Relaxed crystal structures

Rb2PtAs2S6 (P-3), relaxed in r2SCAN+rVV10:
{"group": "P-3", "cell": {"a": 6.533, "c": 7.361}, "sites": [["Rb", "2d", "1/3", "2/3", 0.4123], ["Pt", "1a", 0, 0, 0], ["As", "2d", "1/3", "2/3", 0.9555], ["S", "6g", 0.1162, 0.3274, 0.7978]]}

Rb2Pt (Fm-3m), relaxed in r2SCAN+rVV10:
{"group": "Fm-3m", "cell": {"a": 7.766}, "sites": [["Pt", "4a", 0, 0, 0], ["Rb", "8c", 0.25, 0.25, 0.25]]}

Rb6PtS2 (Immm), relaxed in r2SCAN+rVV10:
{"group": "Immm", "cell": {"a": 5.468, "b": 16.367, "c": 7.72}, "sites": [["Pt", "2a", 0, 0, 0], ["S", "4g", 0, 0.3332, 0], ["Rb", "4j", 0.5, 0, 0.2529], ["Rb", "8l", 0, 0.1678, 0.2519]]}

Rb2S (P42/mnm), relaxed in r2SCAN+rVV10:
{"group": "P4_2/mnm", "cell": {"a": 7.268, "c": 5.26}, "sites": [["S", "2a", 0, 0, 0], ["Rb", "4f", 0.3138, 0.3138, 0]]}
